Relaxed structures from a DFT study of these cases:
- a 2-atom Cu cluster on α-cristobalite SiO2(101) with 4.9 F per nm²
- a single Cu adatom on α-cristobalite SiO2(101) with 4.9 F per nm²
- a 3-atom Cu cluster on α-cristobalite SiO2(101) with 4.9 F per nm²
- a 4-atom Cu cluster on α-cristobalite SiO2(101) with 4.9 F per nm²
- a 5-atom Cu cluster on α-cristobalite SiO2(101) with 4.9 F per nm²
- a 6-atom Cu cluster on α-cristobalite SiO2(101) with 4.9 F per nm²

They can include metastable forms and reference structures, such as a clean host or a free molecule. Learned potentials proposed many of the starting structures, and made any amorphous part.

A slab (Cu3F8H8O56Si32, net moment 1 μB), relaxed in PBEsol with the first 40 atoms held:
107
Lattice="12.8567 0 0 -2.0524 12.6918 0 0 0 26.7" pbc="T T F"
H 7.08 2.814 2
H 3.353 5.987 2
H -0.375 9.16 2
H 8.755 12.333 2
H 1.73 0.184 2.474
H 10.859 3.357 2.474
H 7.132 6.53 2.474
H 3.405 9.703 2.474
O 5.86 1.102 3.332
O 2.133 4.275 3.332
O 11.262 7.448 3.332
O 7.535 10.621 3.332
Si 6.589 2.542 3.355
Si 2.862 5.715 3.355
Si -0.866 8.888 3.355
Si 8.264 12.061 3.355
Si 2.254 0.294 3.843
O 9.267 0.518 3.774
Si 11.383 3.467 3.843
O 5.539 3.691 3.774
Si 7.656 6.64 3.843
O 1.812 6.864 3.774
Si 3.929 9.813 3.843
O 10.941 10.037 3.774
O 0 2.816 3.898
O 9.129 5.989 3.898
O 5.402 9.162 3.898
O 1.675 12.335 3.898
Si 5.232 0.017 4.345
O 2.383 1.84 4.29
Si 1.505 3.19 4.345
O 11.512 5.013 4.29
Si 10.634 6.363 4.345
O 7.785 8.186 4.29
Si 6.907 9.536 4.345
O 4.058 11.359 4.29
O 7.806 2.578 4.414
O 4.078 5.75 4.414
O 0.351 8.923 4.414
O 9.48 12.096 4.414
Si 9.105 1.718 4.859
O 10.414 2.672 4.886
Si 5.378 4.891 4.859
O 6.686 5.848 4.882
Si 1.652 8.064 4.858
O 2.959 9.023 4.882
Si 10.782 11.236 4.86
O -0.767 12.194 4.881
O 5.258 0.65 5.84
O 1.546 3.829 5.838
O 10.662 6.988 5.844
O 6.947 10.159 5.844
O 8.893 1.135 6.366
O 5.178 4.303 6.356
O 1.451 7.477 6.354
O 10.581 10.655 6.358
Si 4.734 0.392 7.349
O 0.279 2.094 7.316
Si 0.998 3.546 7.336
Si 10.117 6.731 7.35
Si 6.416 9.891 7.35
O 9.363 5.295 7.363
O 5.647 8.468 7.375
O 1.977 11.629 7.401
O 5.369 11.072 7.737
Si 9.557 1.311 7.838
O 3.68 1.54 7.772
O -0.066 4.693 7.753
O 9.073 7.895 7.76
O 11.02 0.637 7.886
O 7.259 3.78 7.923
Si 5.791 4.462 7.853
O 3.542 6.949 7.91
Si 2.068 7.62 7.851
O -0.165 10.142 7.89
Si -1.646 10.8 7.852
O 9.672 2.854 8.287
O 5.958 6.016 8.278
O 2.232 9.172 8.291
O -1.49 12.353 8.286
O 5.992 0.486 8.376
Si 12.531 1.004 8.351
O 2.21 3.606 8.409
Si 8.758 4.187 8.369
O 11.342 6.77 8.409
Si 5.042 7.342 8.365
O 7.629 9.96 8.415
Si 1.331 10.509 8.373
Si 3.509 2.749 8.842
Si -0.219 5.899 8.829
Si 5.183 12.255 8.813
O 8.591 0.496 8.908
O 4.813 3.697 8.886
O 1.092 6.84 8.874
Si 8.927 9.092 8.853
O 10.257 10.004 8.88
F 12.588 1.625 9.798
F 8.781 4.742 9.844
F 5.054 7.891 9.844
F 1.337 11.05 9.855
F 3.291 2.163 10.286
F -0.435 5.314 10.273
F 8.7 8.472 10.28
F 4.935 11.682 10.256
Cu 9.591 0.329 10.648
Cu 9.045 11.787 11.808
Cu 10.276 1.141 12.639

A slab (Cu3F8H8O56Si32, net moment 1 μB), relaxed in rev-vdW-DF2 with the first 40 atoms held:
107
Lattice="12.8567 0 0 -2.0524 12.6918 0 0 0 26.7" pbc="T T F"
H 7.08 2.814 2
H 3.353 5.987 2
H -0.375 9.16 2
H 8.755 12.333 2
H 1.73 0.184 2.474
H 10.859 3.357 2.474
H 7.132 6.53 2.474
H 3.405 9.703 2.474
O 5.86 1.102 3.332
O 2.133 4.275 3.332
O 11.262 7.448 3.332
O 7.535 10.621 3.332
Si 6.589 2.542 3.355
Si 2.862 5.715 3.355
Si -0.866 8.888 3.355
Si 8.264 12.061 3.355
Si 2.254 0.294 3.843
O 9.267 0.518 3.774
Si 11.383 3.467 3.843
O 5.539 3.691 3.774
Si 7.656 6.64 3.843
O 1.812 6.864 3.774
Si 3.929 9.813 3.843
O 10.941 10.037 3.774
O 0 2.816 3.898
O 9.129 5.989 3.898
O 5.402 9.162 3.898
O 1.675 12.335 3.898
Si 5.232 0.017 4.345
O 2.383 1.84 4.29
Si 1.505 3.19 4.345
O 11.512 5.013 4.29
Si 10.634 6.363 4.345
O 7.785 8.186 4.29
Si 6.907 9.536 4.345
O 4.058 11.359 4.29
O 7.806 2.578 4.414
O 4.078 5.75 4.414
O 0.351 8.923 4.414
O 9.48 12.096 4.414
Si 9.103 1.714 4.865
O 10.416 2.671 4.896
Si 5.377 4.888 4.866
O 6.688 5.847 4.892
Si 1.65 8.06 4.865
O 2.961 9.022 4.892
Si 10.78 11.233 4.867
O -0.765 12.192 4.891
O 5.258 0.662 5.839
O 1.546 3.842 5.837
O 10.662 6.999 5.844
O 6.948 10.172 5.843
O 8.882 1.114 6.367
O 5.168 4.285 6.359
O 1.44 7.46 6.357
O 10.569 10.637 6.36
Si 4.711 0.389 7.34
O 0.266 2.083 7.282
Si 0.977 3.545 7.328
O 9.353 5.279 7.332
Si 10.097 6.728 7.342
O 5.639 8.453 7.342
Si 6.395 9.889 7.341
O 1.961 11.615 7.366
O -0.101 4.686 7.743
O 5.332 11.063 7.727
Si 9.549 1.284 7.841
O 3.644 1.531 7.763
O 9.037 7.886 7.751
O 11.015 0.604 7.89
O 7.256 3.75 7.926
Si 5.786 4.439 7.859
O 3.538 6.922 7.912
Si 2.062 7.599 7.857
O -0.173 10.111 7.894
Si -1.654 10.778 7.857
Si 12.533 0.992 8.33
O 9.68 2.835 8.278
O 5.964 6 8.275
Si 5.044 7.329 8.349
O 2.237 9.157 8.287
O -1.483 12.339 8.279
O 5.959 0.479 8.386
O 2.18 3.602 8.417
Si 8.762 4.17 8.353
O 11.312 6.767 8.419
O 7.599 9.958 8.425
Si 1.33 10.495 8.357
Si 3.48 2.737 8.845
Si -0.247 5.888 8.833
Si 5.157 12.246 8.813
O 8.574 0.476 8.911
O 4.795 3.679 8.889
O 1.075 6.823 8.877
Si 8.898 9.081 8.853
O 10.233 9.993 8.884
F -0.258 1.635 9.773
F 8.796 4.747 9.825
F 5.066 7.906 9.824
F 1.346 11.065 9.835
F 3.262 2.137 10.288
F -0.463 5.285 10.275
F 8.669 8.452 10.281
F 4.915 11.654 10.256
Cu 9.561 0.385 10.742
Cu 9.087 11.876 11.91
Cu 10.312 1.318 12.681

A slab (Cu4F8H8O56Si32), relaxed in r2SCAN+rVV10 with the first 40 atoms held:
108
Lattice="12.8567 0 0 -2.0524 12.6918 0 0 0 26.7" pbc="T T F"
H 7.08 2.814 2
H 3.353 5.987 2
H -0.375 9.16 2
H 8.755 12.333 2
H 1.73 0.184 2.474
H 10.859 3.357 2.474
H 7.132 6.53 2.474
H 3.405 9.703 2.474
O 5.86 1.102 3.332
O 2.133 4.275 3.332
O 11.262 7.448 3.332
O 7.535 10.621 3.332
Si 6.589 2.542 3.355
Si 2.862 5.715 3.355
Si -0.866 8.888 3.355
Si 8.264 12.061 3.355
Si 2.254 0.294 3.843
O 9.267 0.518 3.774
Si 11.383 3.467 3.843
O 5.539 3.691 3.774
Si 7.656 6.64 3.843
O 1.812 6.864 3.774
Si 3.929 9.813 3.843
O 10.941 10.037 3.774
O 0 2.816 3.898
O 9.129 5.989 3.898
O 5.402 9.162 3.898
O 1.675 12.335 3.898
Si 5.232 0.017 4.345
O 2.383 1.84 4.29
Si 1.505 3.19 4.345
O 11.512 5.013 4.29
Si 10.634 6.363 4.345
O 7.785 8.186 4.29
Si 6.907 9.536 4.345
O 4.058 11.359 4.29
O 7.806 2.578 4.414
O 4.078 5.75 4.414
O 0.351 8.923 4.414
O 9.48 12.096 4.414
Si 9.103 1.718 4.846
Si 5.376 4.891 4.846
Si 1.651 8.064 4.844
Si 10.778 11.238 4.846
O 10.408 2.673 4.867
O 6.68 5.846 4.866
O 2.951 9.024 4.866
O -0.773 12.191 4.866
O 5.262 0.647 5.833
O 1.529 3.821 5.833
O 10.661 6.989 5.836
O 6.938 10.167 5.833
O 8.899 1.123 6.331
O 5.173 4.296 6.331
O 1.464 7.458 6.324
O 10.574 10.649 6.333
Si 4.707 0.388 7.324
O 0.24 2.101 7.311
Si 0.968 3.545 7.321
O 9.335 5.281 7.303
Si 10.094 6.708 7.321
O 5.628 8.461 7.308
Si 6.375 9.893 7.32
O 1.9 11.649 7.331
O 3.667 1.552 7.727
O -0.095 4.683 7.736
O 9.06 7.876 7.734
O 5.333 11.057 7.725
Si 9.511 1.279 7.821
Si 5.782 4.455 7.822
Si 2.066 7.611 7.819
Si -1.679 10.805 7.826
O 10.98 0.616 7.89
O 7.243 3.774 7.899
O 3.539 6.962 7.913
O -0.206 10.148 7.885
O 9.656 2.834 8.229
O 5.948 6.01 8.222
O 2.204 9.181 8.193
O -1.525 12.356 8.247
Si 12.487 0.997 8.31
Si 8.752 4.162 8.304
Si 5.05 7.341 8.313
Si 1.305 10.503 8.284
O 5.919 0.419 8.387
O 2.18 3.592 8.386
O 11.296 6.723 8.396
O 7.581 9.923 8.391
O 8.527 0.507 8.835
Si 3.491 2.752 8.796
O 4.787 3.703 8.839
Si -0.241 5.897 8.796
O 1.069 6.82 8.792
Si 8.892 9.08 8.796
O 10.184 10.038 8.832
Si 5.172 12.257 8.794
F 12.52 1.574 9.772
F 8.8 4.735 9.767
F 5.134 7.911 9.777
F 1.383 11.061 9.779
F 3.284 2.149 10.227
F -0.4 5.291 10.241
F 8.698 8.496 10.239
F 4.958 11.661 10.227
Cu -1.242 8.71 11.222
Cu 1.007 9.376 11.182
Cu 2.766 7.909 11.717
Cu 0.522 7.303 11.819

A slab (Cu4F8H8O56Si32), relaxed in r2SCAN+rVV10 with the first 40 atoms held:
108
Lattice="12.8567 0 0 -2.0524 12.6918 0 0 0 26.7" pbc="T T F"
H 7.08 2.814 2
H 3.353 5.987 2
H -0.375 9.16 2
H 8.755 12.333 2
H 1.73 0.184 2.474
H 10.859 3.357 2.474
H 7.132 6.53 2.474
H 3.405 9.703 2.474
O 5.86 1.102 3.332
O 2.133 4.275 3.332
O 11.262 7.448 3.332
O 7.535 10.621 3.332
Si 6.589 2.542 3.355
Si 2.862 5.715 3.355
Si -0.866 8.888 3.355
Si 8.264 12.061 3.355
Si 2.254 0.294 3.843
O 9.267 0.518 3.774
Si 11.383 3.467 3.843
O 5.539 3.691 3.774
Si 7.656 6.64 3.843
O 1.812 6.864 3.774
Si 3.929 9.813 3.843
O 10.941 10.037 3.774
O 0 2.816 3.898
O 9.129 5.989 3.898
O 5.402 9.162 3.898
O 1.675 12.335 3.898
Si 5.232 0.017 4.345
O 2.383 1.84 4.29
Si 1.505 3.19 4.345
O 11.512 5.013 4.29
Si 10.634 6.363 4.345
O 7.785 8.186 4.29
Si 6.907 9.536 4.345
O 4.058 11.359 4.29
O 7.806 2.578 4.414
O 4.078 5.75 4.414
O 0.351 8.923 4.414
O 9.48 12.096 4.414
Si 9.105 1.718 4.845
Si 5.376 4.892 4.845
Si 1.649 8.065 4.846
Si 10.778 11.238 4.846
O 10.406 2.677 4.866
O 6.681 5.845 4.866
O 2.953 9.019 4.866
O -0.774 12.192 4.865
O 5.258 0.644 5.835
O 1.537 3.821 5.833
O 10.666 6.995 5.832
O 6.934 10.166 5.833
O 8.918 1.11 6.325
O 5.166 4.304 6.331
O 1.447 7.47 6.331
O 10.576 10.643 6.331
Si 4.701 0.368 7.324
O 0.232 2.117 7.313
Si 0.977 3.55 7.32
O 9.357 5.311 7.328
Si 10.113 6.741 7.324
O 5.639 8.462 7.323
Si 6.374 9.902 7.323
O 1.893 11.631 7.314
O 3.662 1.534 7.734
O -0.065 4.711 7.728
O 9.072 7.902 7.728
O 5.32 11.049 7.729
Si 9.519 1.265 7.821
Si 5.774 4.462 7.82
Si 2.056 7.626 7.821
Si -1.67 10.802 7.821
O 10.995 0.62 7.908
O 7.248 3.803 7.867
O 3.527 6.966 7.891
O -0.206 10.128 7.893
O 9.662 2.836 8.188
O 5.931 6.013 8.237
O 2.201 9.18 8.233
O -1.51 12.357 8.225
Si 12.504 0.997 8.313
Si 8.759 4.155 8.265
Si 5.034 7.346 8.312
Si 1.302 10.511 8.307
O 5.905 0.393 8.393
O 2.185 3.58 8.389
O 11.324 6.765 8.387
O 7.589 9.944 8.384
O 8.529 0.485 8.81
Si 3.495 2.737 8.796
O 4.786 3.696 8.831
Si -0.228 5.912 8.796
O 1.072 6.856 8.837
Si 8.896 9.102 8.797
O 10.196 10.047 8.84
Si 5.167 12.252 8.803
F 12.581 1.564 9.778
F 8.823 4.712 9.762
F 5.068 7.906 9.779
F 1.34 11.075 9.774
F 3.298 2.155 10.24
F -0.442 5.32 10.23
F 8.689 8.498 10.227
F 4.988 11.625 10.232
Cu 8.452 3.033 11.149
Cu 6.222 2.307 11.271
Cu 10.251 1.667 11.819
Cu 8.025 1.041 12.037

A slab (Cu4F8H8O56Si32), relaxed in r2SCAN+rVV10 with the first 40 atoms held:
108
Lattice="12.8567 0 0 -2.0524 12.6918 0 0 0 26.7" pbc="T T F"
H 7.08 2.814 2
H 3.353 5.987 2
H -0.375 9.16 2
H 8.755 12.333 2
H 1.73 0.184 2.474
H 10.859 3.357 2.474
H 7.132 6.53 2.474
H 3.405 9.703 2.474
O 5.86 1.102 3.332
O 2.133 4.275 3.332
O 11.262 7.448 3.332
O 7.535 10.621 3.332
Si 6.589 2.542 3.355
Si 2.862 5.715 3.355
Si -0.866 8.888 3.355
Si 8.264 12.061 3.355
Si 2.254 0.294 3.843
O 9.267 0.518 3.774
Si 11.383 3.467 3.843
O 5.539 3.691 3.774
Si 7.656 6.64 3.843
O 1.812 6.864 3.774
Si 3.929 9.813 3.843
O 10.941 10.037 3.774
O 0 2.816 3.898
O 9.129 5.989 3.898
O 5.402 9.162 3.898
O 1.675 12.335 3.898
Si 5.232 0.017 4.345
O 2.383 1.84 4.29
Si 1.505 3.19 4.345
O 11.512 5.013 4.29
Si 10.634 6.363 4.345
O 7.785 8.186 4.29
Si 6.907 9.536 4.345
O 4.058 11.359 4.29
O 7.806 2.578 4.414
O 4.078 5.75 4.414
O 0.351 8.923 4.414
O 9.48 12.096 4.414
Si 9.104 1.719 4.847
Si 5.376 4.892 4.846
Si 1.649 8.064 4.845
Si 10.779 11.237 4.846
O 10.407 2.674 4.865
O 6.68 5.847 4.866
O 2.953 9.019 4.866
O -0.774 12.191 4.867
O 5.262 0.647 5.834
O 1.542 3.838 5.825
O 10.675 6.99 5.832
O 6.93 10.17 5.832
O 8.9 1.131 6.333
O 5.172 4.3 6.331
O 1.44 7.471 6.33
O 10.59 10.634 6.336
Si 4.691 0.394 7.321
O 0.197 2.15 7.273
Si 0.961 3.573 7.307
O 9.316 5.339 7.338
Si 10.103 6.749 7.319
O 5.597 8.487 7.32
Si 6.353 9.914 7.316
O 1.882 11.656 7.322
O 3.654 1.565 7.711
O -0.071 4.747 7.708
O 9.093 7.957 7.679
O 5.33 11.092 7.72
Si 9.501 1.312 7.826
Si 5.767 4.47 7.826
Si 2.044 7.636 7.822
Si -1.656 10.845 7.818
O 10.969 0.652 7.904
O 7.235 3.806 7.914
O 3.509 6.966 7.902
O -0.205 10.162 7.947
O 9.65 2.874 8.211
O 5.921 6.03 8.221
O 2.201 9.195 8.215
O -1.528 12.408 8.178
Si 12.478 1.046 8.299
Si 8.743 4.197 8.32
Si 5.016 7.356 8.311
Si 1.318 10.531 8.326
O 5.892 0.426 8.398
O 2.161 3.594 8.386
O 11.303 6.78 8.396
O 7.562 9.939 8.386
O 8.496 0.563 8.835
Si 3.476 2.756 8.791
O 4.767 3.716 8.836
Si -0.243 5.93 8.794
O 1.05 6.886 8.841
Si 8.871 9.106 8.785
O 10.177 10.088 8.847
Si 5.161 12.287 8.796
F 12.573 1.664 9.737
F 8.791 4.742 9.792
F 5.062 7.915 9.778
F 1.428 11.084 9.796
F 3.279 2.148 10.22
F -0.445 5.319 10.221
F 8.716 8.447 10.195
F 4.971 11.682 10.23
Cu 10.179 11.095 10.669
Cu 8.121 12.012 11.366
Cu -0.657 11.637 11.744
Cu 10.134 12.405 12.46

A slab (Cu4F8H8O56Si32), relaxed in r2SCAN+rVV10 with the first 40 atoms held:
108
Lattice="12.8567 0 0 -2.0524 12.6918 0 0 0 26.7" pbc="T T F"
H 7.08 2.814 2
H 3.353 5.987 2
H -0.375 9.16 2
H 8.755 12.333 2
H 1.73 0.184 2.474
H 10.859 3.357 2.474
H 7.132 6.53 2.474
H 3.405 9.703 2.474
O 5.86 1.102 3.332
O 2.133 4.275 3.332
O 11.262 7.448 3.332
O 7.535 10.621 3.332
Si 6.589 2.542 3.355
Si 2.862 5.715 3.355
Si -0.866 8.888 3.355
Si 8.264 12.061 3.355
Si 2.254 0.294 3.843
O 9.267 0.518 3.774
Si 11.383 3.467 3.843
O 5.539 3.691 3.774
Si 7.656 6.64 3.843
O 1.812 6.864 3.774
Si 3.929 9.813 3.843
O 10.941 10.037 3.774
O 0 2.816 3.898
O 9.129 5.989 3.898
O 5.402 9.162 3.898
O 1.675 12.335 3.898
Si 5.232 0.017 4.345
O 2.383 1.84 4.29
Si 1.505 3.19 4.345
O 11.512 5.013 4.29
Si 10.634 6.363 4.345
O 7.785 8.186 4.29
Si 6.907 9.536 4.345
O 4.058 11.359 4.29
O 7.806 2.578 4.414
O 4.078 5.75 4.414
O 0.351 8.923 4.414
O 9.48 12.096 4.414
Si 9.104 1.718 4.848
Si 5.375 4.89 4.845
Si 1.648 8.064 4.847
Si 10.778 11.237 4.846
O 10.409 2.672 4.867
O 6.679 5.845 4.868
O 2.953 9.02 4.866
O -0.775 12.193 4.867
O 5.265 0.649 5.832
O 1.532 3.826 5.83
O 10.673 7.006 5.827
O 6.938 10.173 5.831
O 8.903 1.133 6.336
O 5.173 4.289 6.335
O 1.452 7.469 6.334
O 10.578 10.643 6.332
Si 4.724 0.374 7.325
Si 1.002 3.562 7.329
O 9.408 5.268 7.289
Si 10.122 6.717 7.316
O 5.626 8.471 7.306
Si 6.382 9.9 7.321
O 1.913 11.641 7.333
O 0.292 2.113 7.358
O 3.685 1.545 7.731
O -0.048 4.709 7.748
O 9.063 7.862 7.731
O 5.34 11.057 7.739
Si 9.532 1.28 7.822
Si 5.826 4.475 7.801
Si 2.063 7.629 7.824
Si -1.665 10.789 7.822
O 11.009 0.629 7.859
O 7.291 3.818 7.864
O 3.531 6.96 7.898
O -0.192 10.129 7.882
O 9.677 2.83 8.246
O 5.944 6.029 8.194
O 2.216 9.186 8.227
O -1.512 12.342 8.241
Si 12.509 0.988 8.319
Si 8.801 4.175 8.31
Si 5.038 7.353 8.302
Si 1.311 10.512 8.313
O 5.944 0.424 8.376
O 2.247 3.636 8.36
O 11.335 6.769 8.379
O 7.6 9.922 8.379
O 8.569 0.481 8.833
Si 3.514 2.747 8.784
O 4.855 3.673 8.848
Si -0.222 5.921 8.805
O 1.079 6.866 8.842
Si 8.902 9.069 8.794
O 10.208 10.011 8.829
Si 5.191 12.264 8.805
F 8.873 4.797 9.748
F 12.524 1.535 9.792
F 5.09 7.919 9.77
F 1.337 11.066 9.783
F 3.299 2.188 10.23
F -0.436 5.334 10.241
F 8.693 8.484 10.231
F 4.973 11.67 10.24
Cu 5.832 3.699 10.712
Cu 7.235 1.941 11.426
Cu 5.805 5.777 11.835
Cu 7.093 3.983 12.521

A slab (Cu4F8H8O56Si32), relaxed in r2SCAN+rVV10 with the first 40 atoms held:
108
Lattice="12.8567 0 0 -2.0524 12.6918 0 0 0 26.7" pbc="T T F"
H 7.08 2.814 2
H 3.353 5.987 2
H -0.375 9.16 2
H 8.755 12.333 2
H 1.73 0.184 2.474
H 10.859 3.357 2.474
H 7.132 6.53 2.474
H 3.405 9.703 2.474
O 5.86 1.102 3.332
O 2.133 4.275 3.332
O 11.262 7.448 3.332
O 7.535 10.621 3.332
Si 6.589 2.542 3.355
Si 2.862 5.715 3.355
Si -0.866 8.888 3.355
Si 8.264 12.061 3.355
Si 2.254 0.294 3.843
O 9.267 0.518 3.774
Si 11.383 3.467 3.843
O 5.539 3.691 3.774
Si 7.656 6.64 3.843
O 1.812 6.864 3.774
Si 3.929 9.813 3.843
O 10.941 10.037 3.774
O 0 2.816 3.898
O 9.129 5.989 3.898
O 5.402 9.162 3.898
O 1.675 12.335 3.898
Si 5.232 0.017 4.345
O 2.383 1.84 4.29
Si 1.505 3.19 4.345
O 11.512 5.013 4.29
Si 10.634 6.363 4.345
O 7.785 8.186 4.29
Si 6.907 9.536 4.345
O 4.058 11.359 4.29
O 7.806 2.578 4.414
O 4.078 5.75 4.414
O 0.351 8.923 4.414
O 9.48 12.096 4.414
Si 9.104 1.718 4.847
Si 5.376 4.891 4.846
Si 1.649 8.064 4.846
Si 10.78 11.239 4.843
O 10.407 2.673 4.867
O 6.68 5.847 4.867
O 2.953 9.02 4.867
O -0.773 12.194 4.866
O 5.263 0.644 5.835
O 1.535 3.822 5.833
O 10.648 6.995 5.834
O 6.939 10.163 5.836
O 8.904 1.122 6.333
O 5.174 4.293 6.33
O 1.446 7.475 6.334
O 10.59 10.636 6.322
Si 4.72 0.365 7.326
O 0.239 2.1 7.302
Si 0.977 3.537 7.321
O 9.373 5.255 7.307
Si 10.104 6.697 7.325
O 5.637 8.438 7.298
Si 6.377 9.875 7.32
O 1.944 11.609 7.328
O 3.663 1.509 7.741
O -0.073 4.685 7.739
O 5.331 11.03 7.735
Si 9.519 1.263 7.824
Si 5.787 4.438 7.82
Si 2.063 7.601 7.824
O 9.042 7.828 7.77
Si -1.662 10.795 7.814
O 10.99 0.605 7.887
O 7.255 3.772 7.885
O 3.535 6.945 7.876
O -0.185 10.142 7.885
O 9.657 2.815 8.249
O 5.938 5.992 8.236
O -1.509 12.352 8.21
Si 12.498 0.986 8.301
Si 8.763 4.149 8.306
Si 5.041 7.324 8.297
O 2.209 9.155 8.256
Si 1.324 10.489 8.3
O 5.936 0.41 8.384
O 2.194 3.569 8.381
O 11.327 6.739 8.374
O 7.58 9.899 8.395
O 8.541 0.478 8.834
Si 3.498 2.722 8.797
O 4.801 3.664 8.83
Si -0.231 5.893 8.804
O 1.094 6.805 8.829
Si 8.898 9.066 8.795
O 10.192 10.006 8.784
Si 5.18 12.239 8.798
F 12.542 1.57 9.762
F 8.794 4.73 9.766
F 5.079 7.902 9.759
F 1.387 11.093 9.778
F 3.292 2.135 10.236
F -0.438 5.289 10.238
F 4.96 11.651 10.233
F 8.72 8.532 10.268
Cu -0.216 10.437 11.177
Cu -0.363 8.106 11.374
Cu 10.834 11.855 11.679
Cu 10.691 9.536 11.76

A slab (Cu4F8H8O56Si32), relaxed in r2SCAN+rVV10 with the first 40 atoms held:
108
Lattice="12.8567 0 0 -2.0524 12.6918 0 0 0 26.7" pbc="T T F"
H 7.08 2.814 2
H 3.353 5.987 2
H -0.375 9.16 2
H 8.755 12.333 2
H 1.73 0.184 2.474
H 10.859 3.357 2.474
H 7.132 6.53 2.474
H 3.405 9.703 2.474
O 5.86 1.102 3.332
O 2.133 4.275 3.332
O 11.262 7.448 3.332
O 7.535 10.621 3.332
Si 6.589 2.542 3.355
Si 2.862 5.715 3.355
Si -0.866 8.888 3.355
Si 8.264 12.061 3.355
Si 2.254 0.294 3.843
O 9.267 0.518 3.774
Si 11.383 3.467 3.843
O 5.539 3.691 3.774
Si 7.656 6.64 3.843
O 1.812 6.864 3.774
Si 3.929 9.813 3.843
O 10.941 10.037 3.774
O 0 2.816 3.898
O 9.129 5.989 3.898
O 5.402 9.162 3.898
O 1.675 12.335 3.898
Si 5.232 0.017 4.345
O 2.383 1.84 4.29
Si 1.505 3.19 4.345
O 11.512 5.013 4.29
Si 10.634 6.363 4.345
O 7.785 8.186 4.29
Si 6.907 9.536 4.345
O 4.058 11.359 4.29
O 7.806 2.578 4.414
O 4.078 5.75 4.414
O 0.351 8.923 4.414
O 9.48 12.096 4.414
Si 9.104 1.719 4.845
Si 5.379 4.894 4.841
Si 1.649 8.064 4.847
Si 10.778 11.237 4.846
O 10.407 2.674 4.866
O 6.681 5.85 4.864
O 2.953 9.019 4.865
O -0.775 12.193 4.866
O 5.24 0.648 5.836
O 1.541 3.814 5.838
O 10.662 6.98 5.838
O 6.94 10.169 5.832
O 8.9 1.126 6.331
O 5.198 4.287 6.318
O 1.448 7.468 6.332
O 10.576 10.638 6.329
Si 4.702 0.339 7.326
O 0.225 2.082 7.278
Si 0.968 3.516 7.316
O 9.392 5.259 7.344
Si 10.121 6.703 7.331
O 5.642 8.44 7.289
Si 6.38 9.877 7.317
O 1.92 11.589 7.301
O -0.077 4.671 7.734
O 9.07 7.852 7.742
O 5.326 11.02 7.739
Si 9.516 1.247 7.821
O 3.637 1.463 7.787
Si 5.795 4.449 7.812
Si 2.063 7.603 7.823
Si -1.67 10.781 7.82
O 10.987 0.59 7.877
O 7.267 3.79 7.9
O 3.536 6.949 7.882
O -0.202 10.115 7.887
O 5.946 6.005 8.207
O -1.518 12.335 8.236
Si 12.493 0.974 8.289
O 9.662 2.8 8.255
Si 8.777 4.134 8.313
Si 5.044 7.331 8.293
O 2.195 9.152 8.257
Si 1.307 10.489 8.306
O 5.924 0.379 8.373
O 2.16 3.522 8.403
O 11.341 6.747 8.384
O 7.593 9.906 8.38
O 8.549 0.446 8.822
Si 3.493 2.713 8.794
O 4.776 3.665 8.768
Si -0.222 5.88 8.796
O 1.089 6.808 8.828
Si 8.899 9.063 8.798
O 10.198 10.01 8.83
Si 5.172 12.228 8.804
F 12.539 1.565 9.745
F 5.089 7.924 9.75
F 8.855 4.723 9.795
F 1.34 11.079 9.763
F -0.44 5.293 10.23
F 8.693 8.473 10.234
F 4.968 11.62 10.236
F 3.346 2.204 10.284
Cu 7.276 4.046 11.226
Cu 7.082 1.724 11.36
Cu 5.263 3.164 11.606
Cu 5.488 5.482 11.682
